Relaxed structures: Pm-3m YbHg(111) on P63/mmc Ru(0001)

1 cell of YbHg(111) on 4 of Ru(0001), with [01-1] along [11-20]; the film is strained by +5.0% and +5.0% in the plane and −2.3% along its normal. The learned potential PET-MAD placed the film on the substrate, for up to three pairs of terminations. DFT then relaxed up to 6 Å on each side of the interface, with the rest of the substrate held and the rest of the film rigid, and the same atoms of each slab alone.

The interface (6 Hg, 24 Ru and 6 Yb atoms), relaxed in r2SCAN+rVV10:
36
Lattice="5.3983 0 0 -2.6992 4.6751 0 0 0 38.4" pbc="T T F"
Ru 0.001 1.557 7.126
Ru 2.7 1.557 7.126
Ru -1.349 3.895 7.126
Ru 1.35 3.895 7.126
Ru 1.35 0.779 9.178
Ru 4.049 0.779 9.178
Ru 0 3.117 9.178
Ru 2.699 3.117 9.178
Ru -0.001 1.557 11.329
Ru 2.699 1.557 11.329
Ru -1.35 3.895 11.329
Ru 1.349 3.895 11.329
Ru 1.345 0.78 13.468
Ru 4.038 0.783 13.466
Ru -0.01 3.123 13.466
Ru 2.693 3.119 13.451
Ru -0.001 1.558 15.567
Ru 2.695 1.563 15.595
Ru -1.356 3.895 15.595
Ru 1.349 3.895 15.595
Ru 1.376 0.762 17.644
Ru 4.016 0.76 17.636
Ru -0.001 3.154 17.636
Ru 2.692 3.12 17.67
Hg -0.01 1.567 19.911
Yb 2.696 0.007 20.369
Hg 2.709 3.118 21.494
Yb 0.017 1.557 22.796
Hg 2.705 0.006 23.692
Yb 2.734 3.106 24.744
Hg 0.035 1.548 25.77
Yb 0.036 4.661 26.887
Hg 2.732 3.103 27.988
Yb 0.036 1.546 28.982
Hg 0.033 4.662 30.106
Yb 2.732 3.105 31.118

The strained slab of Pm-3m YbHg(111) alone (6 Hg and 6 Yb atoms), relaxed in r2SCAN+rVV10:
12
Lattice="5.3983 0 0 -2.6992 4.6751 0 0 0 25.6" pbc="T T F"
Hg -0.032 1.587 7.267
Yb 2.686 0.017 8.045
Hg 2.726 3.111 8.95
Yb -0.004 1.571 10.172
Hg 2.67 0.027 11.166
Yb 2.716 3.118 12.176
Hg 0.017 1.56 13.202
Yb 0.018 4.673 14.318
Hg 2.714 3.114 15.42
Yb 0.017 1.558 16.413
Hg 0.015 4.673 17.538
Yb 2.714 3.116 18.55

The interface (6 Hg, 24 Ru and 6 Yb atoms), relaxed in r2SCAN+rVV10:
36
Lattice="5.3983 0 0 -2.6992 4.6751 0 0 0 38.4" pbc="T T F"
Ru 0.001 1.557 7.276
Ru 2.7 1.557 7.276
Ru -1.349 3.895 7.276
Ru 1.35 3.895 7.276
Ru 1.35 0.779 9.328
Ru 4.049 0.779 9.328
Ru 0 3.117 9.328
Ru 2.699 3.117 9.328
Ru -0.001 1.557 11.479
Ru 2.699 1.557 11.479
Ru -1.35 3.895 11.479
Ru 1.349 3.895 11.479
Ru 1.34 0.792 13.62
Ru 4.04 0.783 13.607
Ru -0.001 3.116 13.619
Ru 2.682 3.116 13.62
Ru -1.353 3.895 15.694
Ru -0.016 1.553 15.754
Ru 2.704 1.554 15.754
Ru 1.344 3.91 15.754
Ru 1.342 0.728 17.784
Ru -0.05 3.144 17.784
Ru 2.737 3.145 17.784
Ru 4.038 0.783 17.86
Yb 1.36 2.324 20.037
Hg -1.339 3.882 20.299
Yb 4.059 0.764 21.554
Hg 1.362 2.319 22.913
Yb -1.342 3.88 23.637
Hg 4.059 0.762 24.792
Yb 1.36 2.32 25.818
Hg -1.343 3.884 26.983
Yb 4.057 0.763 27.913
Hg 1.358 2.324 29.136
Yb -1.338 3.882 30.123
Hg 4.058 0.768 30.957

The strained slab of Pm-3m YbHg(111) alone (6 Hg and 6 Yb atoms), relaxed in r2SCAN+rVV10:
12
Lattice="5.3983 0 0 -2.6992 4.6751 0 0 0 25.6" pbc="T T F"
Yb 1.369 2.322 7.251
Hg -1.32 3.875 8.191
Yb 4.056 0.77 9.277
Hg 1.341 2.338 10.294
Yb -1.342 3.886 11.367
Hg 4.062 0.766 12.376
Yb 1.363 2.324 13.402
Hg -1.341 3.888 14.567
Yb 4.059 0.767 15.497
Hg 1.361 2.328 16.72
Yb -1.336 3.886 17.708
Hg 4.061 0.772 18.541
